Relaxed point defects in Nb2B3 (Cmcm)

Each is one defect in a periodic cell, named by the atoms that it adds and removes. Nearby atoms may have rearranged, and its site needn't be the most stable one. Unless it was free, the lattice is the bulk crystal's, which may come from another functional.

One interstitial H atom (B48HNb32), relaxed in r2SCAN with the lattice free:
81
Lattice="-6.6164 -0.001 -6.2588 6.6164 0.001 -6.2588 -4.9637 -9.7703 0" pbc="T T T"
B -3.308 -6.575 -11.759
Nb -4.967 -8.421 -11.743
B -1.65 -2.244 -11.744
B -6.62 -9.318 -10.177
B -3.308 -9.32 -10.177
B -3.31 -7.518 -10.177
Nb -4.981 -5.832 -10.177
Nb -1.638 -5.83 -10.177
H -3.31 -4.908 -10.177
B -1.63 -3.183 -10.177
Nb 0 -1.337 -10.177
Nb -8.273 -8.415 -8.61
Nb -4.967 -8.421 -8.61
Nb -1.652 -8.421 -8.611
B -3.308 -6.575 -8.594
B -6.622 -6.536 -8.61
B 0.005 -6.535 -8.61
Nb -3.309 -3.922 -8.59
Nb -0.002 -3.947 -8.612
B 1.652 -2.252 -8.614
B -4.968 -2.244 -8.609
B -1.65 -2.244 -8.609
B -1.654 -0.437 -8.61
B 1.655 -0.44 -8.612
Nb -4.963 -5.809 -7.05
Nb -1.655 -5.808 -7.05
B 1.649 -3.22 -7.052
B -9.926 -9.319 -7.048
B -6.618 -9.316 -7.046
B -3.31 -9.318 -7.047
B -0.002 -9.316 -7.048
B -6.618 -7.504 -7.047
B -3.31 -7.51 -7.041
B -0.001 -7.503 -7.048
Nb -8.272 -5.809 -7.044
Nb 1.653 -5.808 -7.044
B -4.967 -3.221 -7.042
B -1.652 -3.222 -7.042
Nb -3.308 -1.337 -7.047
Nb -0.001 -1.339 -7.047
Nb 3.308 -1.336 -7.047
Nb -8.269 -8.422 -5.483
Nb -4.964 -8.416 -5.484
Nb -1.656 -8.414 -5.484
B -6.611 -6.536 -5.485
B -3.308 -6.532 -5.482
B -0.006 -6.535 -5.485
Nb -6.619 -3.948 -5.483
Nb -3.309 -3.949 -5.483
Nb 0.002 -3.947 -5.483
Nb 3.308 -3.921 -5.504
B -4.964 -2.253 -5.481
B -1.652 -2.253 -5.481
B 1.649 -2.243 -5.485
B -4.962 -0.441 -5.482
B -1.653 -0.442 -5.482
B 1.653 -0.435 -5.484
B 4.962 -0.436 -5.484
B -6.618 -9.319 -3.918
B -3.31 -9.313 -3.918
B -6.608 -7.514 -3.918
B -3.31 -7.501 -3.918
B -0.011 -7.513 -3.918
Nb -4.965 -5.807 -3.918
Nb -1.653 -5.807 -3.918
B -4.963 -3.224 -3.918
B -1.656 -3.224 -3.918
B 1.627 -3.183 -3.918
Nb -3.306 -1.342 -3.918
Nb 0 -1.336 -3.918
Nb 3.308 -1.333 -3.918
Nb -4.964 -8.416 -2.352
B -3.308 -6.532 -2.354
Nb -3.309 -3.949 -2.353
Nb 0.002 -3.947 -2.353
B -1.652 -2.253 -2.355
B -1.653 -0.442 -2.353
B 1.653 -0.435 -2.352
B -3.31 -7.51 -0.795
B -1.652 -3.222 -0.793
Nb -0.001 -1.339 -0.789
